Relaxed point defects in Se2LaTe2Sr4Sb (R3m)

Each is one defect in a periodic cell, named by the atoms that it adds and removes. Nearby atoms may have rearranged, and its site needn't be the most stable one. Unless it was free, the lattice is the bulk crystal's, which may come from another functional.

One Se vacancy (La7Sb7Se13Sr28Te14), relaxed in r2SCAN+rVV10:
69
Lattice="9.1653 7.9374 0 -20.622 -3.9687 0 0 -2.6458 18.7244" pbc="T T T"
Se -13.752 -0.004 0.032
Se -9.164 -0.008 0.032
Se -4.59 0.003 0.032
Se -6.868 3.968 0.032
Se -2.294 3.975 0.032
Se 2.297 3.974 0.032
Sr -18.325 -2.642 1.729
Sr -13.748 -2.646 1.734
Sr -11.457 1.317 1.729
Sr -6.88 1.323 1.735
Sr -2.297 1.326 1.728
Sr 0.003 5.286 1.734
Sr 4.586 5.297 1.734
Te -16.046 -1.326 3.742
Te -11.456 -1.316 3.742
Te -6.874 -1.323 3.747
Te -9.169 2.648 3.745
Te -4.577 2.642 3.741
Te -0.001 2.642 3.745
Te 6.877 6.616 3.744
La -13.749 0.001 5.792
La -9.165 0.002 5.794
La -4.58 -0.002 5.793
La 0 -0.001 5.795
La -6.875 3.966 5.792
La -2.289 3.968 5.792
La 2.289 3.967 5.794
Sb -13.748 -2.646 7.51
Sb -9.166 -2.645 7.512
Sb -11.458 1.322 7.513
Sb -6.872 1.322 7.512
Sb -2.291 1.324 7.513
Sb 2.293 1.322 7.513
Sb 4.582 5.291 7.513
Sr -11.457 -1.323 9.542
Sr -6.874 -1.323 9.541
Sr -2.292 -1.323 9.543
Sr -9.165 2.645 9.543
Sr -4.583 2.646 9.542
Sr 0.001 2.646 9.543
Sr 4.584 2.646 9.542
Te -16.04 -3.968 11.542
Te -13.747 0 11.543
Te -9.166 0 11.542
Te -4.583 0 11.542
Te 0 -0.001 11.542
Te -2.291 3.969 11.542
Te 2.292 3.969 11.542
Sr -13.747 -2.647 13.479
Sr -9.166 -2.645 13.479
Sr -4.582 -2.645 13.479
Sr -11.457 1.323 13.485
Sr -6.874 1.324 13.479
Sr -2.293 1.323 13.479
Sr 2.291 1.322 13.479
Se -18.336 -5.295 15.278
Se -11.457 -1.317 15.277
Se -6.874 -1.322 15.267
Se -2.286 -1.326 15.278
Se -4.583 2.646 15.264
Se -0.001 2.646 15.267
Se 4.584 2.645 15.267
Sr -16.039 -3.971 16.971
Sr -11.459 -3.967 16.971
Sr -9.148 -0.011 16.969
Sr -4.581 0.002 16.971
Sr 0 0.02 16.969
Sr 2.291 3.969 16.971
Sr 6.856 3.959 16.969
